Relaxed structures: BeHg3Te4

In BeHg3Te4, one Hg atom in 12 was replaced by Al or Ga. All runs used one cell of 32 atoms, in which the atoms and the lattice relaxed.

Al substituting for Hg in BeHg3Te4 (P-43m), 1 in 12, relaxed in r2SCAN (VASP):
{"group": "I-42m", "cell": {"a": 12.62, "c": 12.781}, "sites": [["Al", "2a", 0, 0, 0], ["Be", "8i", 0.2457, 0.2457, 0.0044], ["Hg", "2b", 0, 0, 0.5], ["Hg", "4c", 0, 0.5, 0], ["Hg", "16j", 0.0026, 0.2493, 0.2533], ["Te", "8i", 0.1275, 0.1275, 0.8908], ["Te", "8i", 0.1404, 0.1404, 0.3915], ["Te", "16j", 0.1363, 0.3624, 0.1149]]}

Al substituting for Hg in BeHg3Te4 (P-43m), 1 in 12, relaxed in PBEsol (VASP):
{"group": "I-42m", "cell": {"a": 12.515, "c": 12.65}, "sites": [["Al", "2a", 0, 0, 0], ["Be", "8i", 0.2459, 0.2459, 0.0037], ["Hg", "2b", 0, 0, 0.5], ["Hg", "4c", 0, 0.5, 0], ["Hg", "16j", 0.0026, 0.2492, 0.2528], ["Te", "8i", 0.1287, 0.1287, 0.8901], ["Te", "8i", 0.1401, 0.1401, 0.3912], ["Te", "16j", 0.1365, 0.3627, 0.1147]]}

Ga substituting for Hg in BeHg3Te4 (P-43m), 1 in 12, relaxed in r2SCAN (VASP):
{"group": "I-42m", "cell": {"a": 12.611, "c": 12.793}, "sites": [["Be", "8i", 0.2458, 0.2458, 0.004], ["Ga", "2a", 0, 0, 0], ["Hg", "2b", 0, 0, 0.5], ["Hg", "4c", 0, 0.5, 0], ["Hg", "16j", 0.0023, 0.2491, 0.2529], ["Te", "8i", 0.1285, 0.1285, 0.89], ["Te", "8i", 0.1404, 0.1404, 0.3912], ["Te", "16j", 0.1362, 0.3626, 0.1147]]}

Ga substituting for Hg in BeHg3Te4 (P-43m), 1 in 12, relaxed in PBEsol (VASP):
{"group": "I-42m", "cell": {"a": 12.504, "c": 12.663}, "sites": [["Be", "8i", 0.2459, 0.2459, 0.0035], ["Ga", "2a", 0, 0, 0], ["Hg", "2b", 0, 0, 0.5], ["Hg", "4c", 0, 0.5, 0], ["Hg", "16j", 0.0023, 0.249, 0.2524], ["Te", "8i", 0.1294, 0.1294, 0.8894], ["Te", "8i", 0.1401, 0.1401, 0.391], ["Te", "16j", 0.1364, 0.3629, 0.1146]]}
